Relaxed surfaces of Sc2NCl (P63/mmc)

Miller indices refer to the conventional cell with roughly a = 3.3 Å, c = 12.2 Å. A slab's termination, or an adsorbate's site, needn't be the most stable one. Unless it was free, the lattice is the bulk crystal's, which may come from another functional.

A (0001) slab (2 Cl, 2 N and 4 Sc atoms), relaxed in r2SCAN with the first 3 atoms held:
8
Lattice="3.3288 0 0 -1.6644 2.8828 0 0 0 25.236" pbc="T T F"
Cl 0 1.922 11.627
Sc 1.664 0.961 13.609
N 0 0 14.707
Sc 0 1.922 7.368
N 0 0 8.596
Sc 1.664 0.961 9.644
Sc 0 1.922 15.898
Cl 1.664 0.961 17.588

A (1 0 -1 13) slab (24 Cl, 24 N and 48 Sc atoms), relaxed in r2SCAN with the first 41 atoms held:
96
Lattice="3.3288 0 0 1.6644 39.4486 0 0 0 27.4878" pbc="T T F"
N 1.664 32.34 11.494
Cl 1.664 22.249 11.569
Sc 3.329 15.241 11.787
N 3.329 11.246 11.944
Sc 1.664 34.508 11.937
Sc 3.329 27.432 11.951
Sc 3.329 7.252 12.101
Cl 1.664 0.243 12.319
N 3.329 29.601 12.394
Cl 3.329 19.511 12.469
Sc 1.664 12.502 12.687
N 1.664 8.507 12.844
Sc 3.329 31.77 12.837
Sc 1.664 24.694 12.851
Sc 1.664 4.513 13.001
Cl 1.664 36.953 13.219
N 1.664 26.862 13.294
Cl 1.664 16.772 13.369
Sc 3.329 9.763 13.587
N 3.329 5.769 13.744
Sc 1.664 29.031 13.737
Sc 3.329 21.955 13.751
Sc 3.329 1.774 13.901
Cl 3.329 34.214 14.119
N 3.329 24.124 14.194
Cl 3.329 14.033 14.269
Sc 1.664 7.025 14.487
N 1.664 3.03 14.644
Sc 3.329 26.292 14.637
Sc 1.664 19.216 14.651
Sc 3.329 38.484 14.801
Cl 1.664 31.475 15.019
N 1.664 21.385 15.094
Cl 1.664 11.295 15.169
Sc 3.329 4.286 15.387
N 3.329 0.291 15.544
Sc 1.664 23.554 15.537
Sc 3.329 16.478 15.551
Sc 1.664 35.746 15.701
Cl 3.329 28.737 15.919
N 3.329 18.646 15.994
Sc 3.329 1.358 7.49
Sc 1.664 20.83 7.651
Cl 3.329 14.226 7.878
Cl 1.664 33.431 8.074
Sc 3.329 38.305 8.269
Sc 3.329 18.236 8.433
N 3.329 22.215 8.408
N 1.664 1.025 8.804
Cl 1.664 11.319 8.867
Cl 3.329 30.561 9.029
Sc 1.664 23.261 9.184
Sc 1.664 35.651 9.198
N 1.664 19.444 9.333
Sc 1.664 15.442 9.355
Cl 3.329 8.516 9.826
N 1.664 37.853 9.789
Cl 1.664 27.747 9.986
Sc 3.329 20.702 10.073
Sc 3.329 32.899 10.07
Sc 3.329 0.547 10.183
Sc 3.329 12.724 10.208
N 3.329 16.719 10.165
Cl 3.329 24.93 10.641
N 3.329 35.101 10.623
Cl 1.664 5.768 10.77
Sc 1.664 17.947 10.881
N 1.664 14.003 11.022
Sc 1.664 30.153 10.964
Sc 3.329 37.272 11.046
Sc 1.664 9.98 11.099
Cl 3.329 2.966 11.572
Cl 3.329 8.573 15.922
Sc 1.664 1.566 16.346
Sc 1.664 13.752 16.433
N 3.329 36.988 16.384
Sc 3.329 20.828 16.5
Sc 3.329 33.036 16.531
Cl 1.664 25.923 16.6
Cl 1.664 5.731 16.739
N 1.664 15.906 16.835
Sc 3.329 11.058 17.333
N 1.664 34.302 17.284
Sc 1.664 38.257 17.262
Sc 1.664 18.108 17.414
Sc 1.664 30.452 17.399
Cl 3.329 23.072 17.573
N 3.329 13.227 17.71
Cl 3.329 2.859 17.761
N 3.329 31.489 18.177
Sc 3.329 35.537 18.175
Sc 3.329 15.415 18.308
N 1.664 10.59 18.715
Sc 1.664 32.877 18.934
Sc 1.664 12.773 19.226
Sc 3.329 10.282 20.033

A (10-12) slab (8 Cl, 8 N and 16 Sc atoms), relaxed in r2SCAN:
32
Lattice="3.3288 0 0 0 13.5998 0 0 0 25.4045" pbc="T T F"
Sc 0 9.309 7.569
Cl 0 6.68 8.193
Sc 1.664 4.491 8.606
N 1.664 9.88 8.746
N 0 3.191 8.818
Cl 0 13.319 9.134
Sc 1.664 1.762 9.27
Sc 1.664 8.053 10.044
Sc 0 10.5 10.112
Cl 1.664 5.535 11.01
Sc 0 3.365 11.089
N 1.664 1.923 11.441
N 0 8.687 11.391
Sc 0 0.526 11.757
Cl 1.664 11.907 11.759
Sc 0 6.91 12.701
Sc 1.664 9.291 12.703
Sc 1.664 2.075 13.647
Cl 0 4.293 13.646
N 0 0.677 13.964
N 1.664 7.513 14.014
Sc 1.664 12.835 14.316
Cl 0 10.665 14.395
Sc 1.664 5.7 15.293
Sc 0 8.147 15.361
Sc 0 0.839 16.134
Cl 1.664 2.881 16.271
N 1.664 13.01 16.587
N 0 6.321 16.659
Sc 0 11.709 16.799
Cl 1.664 9.52 17.211
Sc 1.664 6.891 17.835

A (10-13) slab (10 Cl, 10 N and 20 Sc atoms), relaxed in r2SCAN with the first 15 atoms held:
40
Lattice="3.3288 0 0 1.6644 15.0502 0 0 0 27.1722" pbc="T T F"
Sc 3.329 4.764 12.169
Cl 1.664 9.84 12.21
Sc 3.329 14.915 12.251
N 1.664 13.464 12.406
Cl 3.329 2.038 12.603
Sc 1.664 7.114 12.644
Sc 3.329 12.013 12.562
N 1.664 5.111 13.586
Sc 1.664 3.108 14.528
Cl 3.329 8.183 14.569
Sc 1.664 13.259 14.61
N 3.329 11.808 14.766
Sc 1.664 10.357 14.921
Cl 1.664 0.382 14.962
Sc 3.329 5.457 15.004
Sc 3.329 7.863 7.663
N 1.664 8.383 8.895
Sc 1.664 6.353 9.786
Cl 3.329 11.645 9.817
N 1.664 0.091 10.006
Sc 3.329 1.416 10.054
Cl 1.664 3.672 10.136
Sc 1.664 13.647 10.233
Sc 3.329 8.77 10.326
N 3.329 6.762 11.254
N 3.329 3.461 15.927
Sc 3.329 1.452 16.853
Cl 1.664 6.502 16.897
Sc 3.329 11.636 17.027
N 1.664 10.179 17.106
Sc 3.329 8.67 17.198
Cl 1.664 13.697 17.256
Sc 1.664 3.851 17.371
N 1.664 1.832 18.313
Sc 1.664 9.934 19.259
Cl 3.329 4.871 19.436
Sc 1.664 7.116 19.424
N 3.329 8.417 19.452
Sc 3.329 2.167 19.574
Cl 3.329 11.816 19.744

A (1 1 -2 10) slab (22 Cl, 22 N and 44 Sc atoms), relaxed in r2SCAN with the first 34 atoms held:
88
Lattice="5.7656 0 0 0 20.7058 0 0 0 27.5564" pbc="T T F"
Cl 4.805 4.157 11.798
Cl 3.844 14.51 11.798
Sc 0.961 0.303 12.186
Sc 1.922 10.656 12.186
N 2.883 8.665 12.293
N 0 19.018 12.293
Sc 3.844 6.674 12.4
Sc 4.805 17.027 12.4
Cl 1.922 2.82 12.788
Cl 0.961 13.172 12.788
Sc 4.805 9.318 13.176
Sc 3.844 19.671 13.176
N 0 7.327 13.283
N 2.883 17.68 13.283
Sc 0.961 5.336 13.391
Sc 1.922 15.689 13.391
Cl 4.805 1.482 13.778
Cl 3.844 11.835 13.778
Sc 1.922 7.98 14.166
Sc 0.961 18.333 14.166
N 2.883 5.989 14.273
N 0 16.342 14.273
Sc 3.844 3.998 14.381
Sc 4.805 14.351 14.381
Cl 1.922 0.144 14.768
Cl 0.961 10.497 14.768
Sc 4.805 6.642 15.156
Sc 3.844 16.995 15.156
N 0 4.651 15.263
N 2.883 15.004 15.263
Sc 0.961 2.66 15.371
Sc 1.922 13.013 15.371
Cl 3.844 9.159 15.758
Cl 4.805 19.512 15.758
Sc 1.72 3.029 7.575
Cl 4.795 9.863 7.801
Cl 3.83 20.13 7.801
Sc 4.841 1.601 8.497
N 0.028 3.556 8.547
Sc 4.003 12.117 8.547
Cl 1.913 8.329 8.88
Cl 0.971 18.728 8.911
Sc 4.054 4.348 9.157
N 2.926 2.441 9.333
Sc 1.96 0.335 9.388
Sc 0.942 10.623 9.433
N 5.705 12.546 9.536
Cl 4.784 6.89 9.882
Cl 3.861 17.31 9.969
Sc 1.687 13.377 10.082
Sc 0.997 2.953 10.338
N 2.879 11.429 10.293
N 5.76 0.985 10.353
Sc 3.803 9.347 10.353
Sc 4.803 19.677 10.354
Cl 1.94 5.52 10.88
Cl 0.971 15.891 10.908
Sc 3.831 1.654 11.248
Sc 0.972 8.001 11.342
N 5.757 9.995 11.289
Sc 4.778 11.968 11.326
Sc 1.931 18.347 11.334
N 2.877 20.351 11.306
N 2.899 3.304 16.214
Sc 1.948 5.332 16.185
N 5.743 13.679 16.231
Sc 0.952 15.677 16.211
Sc 3.819 1.314 16.329
Sc 4.791 11.708 16.257
Cl 0.974 7.75 16.702
Cl 1.938 18.114 16.719
N 0.006 1.921 17.155
Sc 4.801 3.978 17.191
N 2.867 12.212 17.226
Sc 3.804 14.342 17.209
Sc 0.977 20.696 17.235
Sc 1.717 10.346 17.439
Cl 3.836 6.254 17.714
Cl 4.769 16.741 17.748
N 5.764 11.192 18.069
Sc 0.949 13.121 18.132
N 2.883 0.532 18.186
Sc 1.932 2.636 18.193
Sc 4.026 19.381 18.473
Sc 4.032 11.753 19.023
N 0.004 20.199 19.032
Sc 4.862 1.48 19.084
Sc 1.71 0.073 20.002

A (1 0 -1 12) slab (22 Cl, 22 N and 44 Sc atoms), relaxed in r2SCAN with the first 39 atoms held:
88
Lattice="3.3288 0 0 0 36.721 0 0 0 27.6057" pbc="T T F"
Sc 1.664 14.458 11.453
Sc 0 7.384 11.64
Cl 0 19.649 11.708
Sc 0 31.913 11.775
N 0 9.563 12.03
N 0 27.924 12.03
Sc 0 23.934 12.285
Sc 0 11.742 12.42
Cl 0 36.199 12.352
Sc 1.664 4.668 12.607
Cl 1.664 16.933 12.675
Sc 1.664 29.197 12.742
N 1.664 6.847 12.997
N 1.664 25.208 12.997
Sc 1.664 21.218 13.252
Cl 1.664 33.483 13.319
Sc 1.664 9.026 13.387
Sc 0 1.953 13.574
Cl 0 14.217 13.642
Sc 0 26.481 13.709
N 0 4.132 13.964
N 0 22.492 13.964
Sc 0 18.503 14.219
Cl 0 30.767 14.286
Sc 0 6.31 14.354
Sc 1.664 35.958 14.541
Cl 1.664 11.501 14.609
Sc 1.664 23.766 14.676
N 1.664 1.416 14.931
N 1.664 19.776 14.931
Sc 1.664 15.787 15.186
Sc 1.664 3.595 15.321
Cl 1.664 28.051 15.253
Sc 0 33.242 15.508
Cl 0 8.785 15.576
Sc 0 21.05 15.643
N 0 17.06 15.898
N 0 35.421 15.898
Sc 0 13.071 16.153
Sc 1.664 0.682 7.52
Cl 1.664 13.25 7.613
Sc 0 18.031 7.863
Cl 0 30.799 7.892
N 0 2.075 8.257
Sc 0 34.822 8.351
Cl 0 10.418 8.644
Sc 1.664 15.502 8.688
Sc 1.664 3.13 9.021
Cl 1.664 27.92 8.955
N 1.664 17.7 9.143
N 1.664 36.048 9.223
Sc 1.664 32.052 9.34
Sc 0 12.794 9.617
Cl 1.664 7.636 9.669
Sc 0 0.596 9.945
Cl 0 25.144 9.978
N 0 14.988 10.133
N 0 33.348 10.117
Sc 0 29.358 10.259
Cl 0 4.833 10.407
Sc 0 17.187 10.538
Sc 1.664 10.069 10.586
Sc 1.664 34.593 10.808
N 1.664 12.273 11.038
Cl 1.664 22.432 10.992
N 1.664 30.655 11.042
Sc 1.664 26.632 11.22
Cl 1.664 2.157 11.452
Cl 0 25.321 16.085
Sc 0 0.894 16.35
Cl 1.664 5.989 16.325
Sc 1.664 30.541 16.458
Sc 1.664 18.335 16.7
N 1.664 14.379 16.828
N 1.664 32.703 16.806
Sc 1.664 10.525 17.037
Cl 1.664 22.41 17.043
Sc 1.664 34.918 17.331
Cl 0 3.163 17.368
Sc 0 27.87 17.423
Sc 0 15.631 17.681
N 0 30.047 17.747
N 0 11.565 17.811
Sc 0 32.248 18.291
Sc 1.664 12.984 18.532
N 1.664 27.435 18.815
Sc 1.664 29.631 19.273
Sc 0 27.158 20.14

A (10-11) slab (8 Cl, 8 N and 16 Sc atoms), relaxed in r2SCAN with the first 13 atoms held:
32
Lattice="3.3288 0 0 1.6644 12.65 0 0 0 27.0798" pbc="T T F"
N 3.329 10.679 11.443
Cl 1.664 7.462 11.677
Sc 3.329 5.314 12.161
Sc 1.664 11.529 12.629
N 1.664 4.026 12.846
Sc 3.329 9.172 13.064
Sc 3.329 2.737 13.532
Cl 1.664 0.589 14.016
N 1.664 10.022 14.25
Cl 3.329 6.805 14.484
Sc 1.664 4.657 14.968
Sc 3.329 10.872 15.436
N 3.329 3.369 15.653
Sc 3.329 10.505 7.58
N 1.664 11.312 8.629
Cl 3.329 8.034 8.708
Sc 1.664 5.948 9.508
Sc 3.329 12.146 9.849
N 3.329 4.704 9.987
Sc 1.664 9.753 10.257
Sc 1.664 3.429 10.706
Cl 3.329 1.271 11.074
Sc 1.664 8.509 15.933
Sc 1.664 2.03 16.273
Cl 1.664 12.569 16.782
N 3.329 9.399 17.122
Cl 1.664 5.989 17.399
Sc 3.329 3.953 17.735
Sc 1.664 10.34 18.086
N 1.664 2.642 18.461
Sc 3.329 1.381 18.922
Cl 3.329 11.906 19.691

A (1 0 -1 11) slab (20 Cl, 20 N and 40 Sc atoms), relaxed in r2SCAN with the first 36 atoms held:
80
Lattice="3.3288 0 0 1.6644 34.0189 0 0 0 27.9069" pbc="T T F"
Sc 3.329 24.207 11.625
N 3.329 9.834 11.779
Sc 1.664 29.48 11.933
Sc 3.329 12.023 12.107
Cl 1.664 17.219 12.214
N 1.664 25.5 12.301
Cl 1.664 33.781 12.388
Sc 1.664 4.958 12.495
Sc 1.664 21.519 12.669
N 1.664 7.147 12.823
Sc 3.329 26.793 12.977
Sc 1.664 9.336 13.151
Cl 3.329 14.532 13.258
N 3.329 22.813 13.345
Cl 3.329 31.094 13.432
Sc 3.329 2.271 13.539
Sc 3.329 18.832 13.713
N 3.329 4.46 13.866
Sc 1.664 24.106 14.02
Sc 3.329 6.649 14.194
Cl 1.664 11.845 14.301
N 1.664 20.126 14.388
Cl 1.664 28.406 14.475
Sc 3.329 33.602 14.582
Sc 1.664 16.145 14.756
N 1.664 1.772 14.91
Sc 3.329 21.419 15.064
Sc 1.664 3.962 15.238
Cl 3.329 9.158 15.345
N 3.329 17.438 15.432
Cl 3.329 25.719 15.519
Sc 1.664 30.915 15.626
Sc 3.329 13.458 15.8
N 1.664 33.104 15.954
Sc 1.664 18.732 16.108
Sc 3.329 1.274 16.282
Sc 1.664 0.825 7.523
Cl 1.664 28.249 8.086
N 3.329 2.24 8.217
Cl 3.329 10.693 8.308
Sc 1.664 15.489 8.414
Sc 1.664 32.29 8.428
Sc 1.664 3.317 8.949
Sc 3.329 12.986 9.313
Cl 3.329 25.397 9.26
N 3.329 33.541 9.266
Cl 1.664 7.88 9.407
Sc 3.329 29.548 9.493
N 3.329 15.196 9.702
Sc 3.329 0.813 9.949
N 1.664 30.867 10.233
Cl 3.329 5.075 10.28
Sc 1.664 10.313 10.325
Cl 1.664 22.695 10.374
Sc 1.664 26.878 10.49
N 1.664 12.517 10.771
Sc 3.329 32.129 10.89
Sc 1.664 14.725 11.111
N 3.329 28.201 11.235
Cl 1.664 2.422 11.409
Sc 3.329 7.655 11.374
Cl 3.329 19.982 11.419
Cl 1.664 6.383 16.175
N 1.664 14.753 16.426
Cl 1.664 23.004 16.432
Sc 3.329 28.242 16.654
Sc 1.664 10.937 16.757
N 3.329 30.411 16.939
Sc 3.329 16.013 17.245
Cl 3.329 3.564 17.284
Sc 3.329 32.636 17.397
N 3.329 12.005 17.497
Cl 3.329 20.099 17.493
Sc 1.664 25.599 17.693
N 1.664 27.783 17.955
Sc 1.664 13.441 18.192
Sc 1.664 30.002 18.437
N 3.329 25.204 19.097
Sc 3.329 27.411 19.494
Sc 1.664 24.964 20.43

A (20-23) slab (16 Cl, 16 N and 32 Sc atoms), relaxed in r2SCAN with the first 31 atoms held:
64
Lattice="3.3288 0 0 1.6644 26.1083 0 0 0 27.164" pbc="T T F"
Sc 1.664 2.547 11.506
Cl 1.664 20.02 11.53
Sc 3.329 11.385 11.554
N 3.329 23.244 11.643
Sc 1.664 8.994 11.733
Cl 3.329 0.359 11.757
Sc 3.329 17.832 11.78
N 1.664 16.478 12.323
Cl 1.664 6.488 12.89
Sc 3.329 15.123 12.866
Sc 1.664 23.961 12.914
N 3.329 9.712 13.003
Sc 3.329 4.301 13.141
Cl 1.664 12.936 13.117
Sc 3.329 21.571 13.093
N 1.664 2.946 13.683
Sc 3.329 1.592 14.226
Sc 1.664 10.43 14.274
Cl 3.329 19.065 14.25
N 1.664 22.289 14.363
Sc 3.329 8.039 14.453
Sc 1.664 16.877 14.501
Cl 3.329 25.512 14.477
N 3.329 15.523 15.043
Cl 3.329 5.533 15.61
Sc 1.664 14.168 15.586
Sc 3.329 23.006 15.634
N 1.664 8.757 15.723
Cl 3.329 11.981 15.837
Sc 1.664 20.616 15.813
Sc 1.664 3.346 15.861
Cl 1.664 8.428 7.409
Sc 3.329 23.472 7.796
Sc 3.329 6.229 7.945
N 1.664 4.927 8.262
Cl 3.329 20.907 8.654
Sc 3.329 3.54 8.847
N 1.664 24.161 8.909
Cl 1.664 1.485 8.964
Sc 3.329 9.831 9.177
Sc 1.664 18.709 9.223
N 3.329 17.428 9.559
Cl 3.329 7.455 10.219
N 1.664 10.643 10.241
Sc 1.664 16.057 10.182
Sc 3.329 24.918 10.205
Cl 3.329 14.015 10.314
Sc 1.664 22.466 10.371
Sc 1.664 5.296 10.503
N 3.329 3.886 10.991
N 3.329 1.982 16.443
Sc 1.664 0.7 16.795
Sc 3.329 9.544 17
Cl 1.664 17.985 17.044
Sc 1.664 7.105 17.136
N 3.329 21.359 17.122
Sc 3.329 15.945 17.186
Cl 1.664 24.606 17.355
N 1.664 14.571 17.807
Sc 3.329 13.287 18.137
Sc 1.664 22.047 18.225
N 3.329 7.811 18.437
Cl 1.664 11.102 18.717
Sc 1.664 8.499 19.571
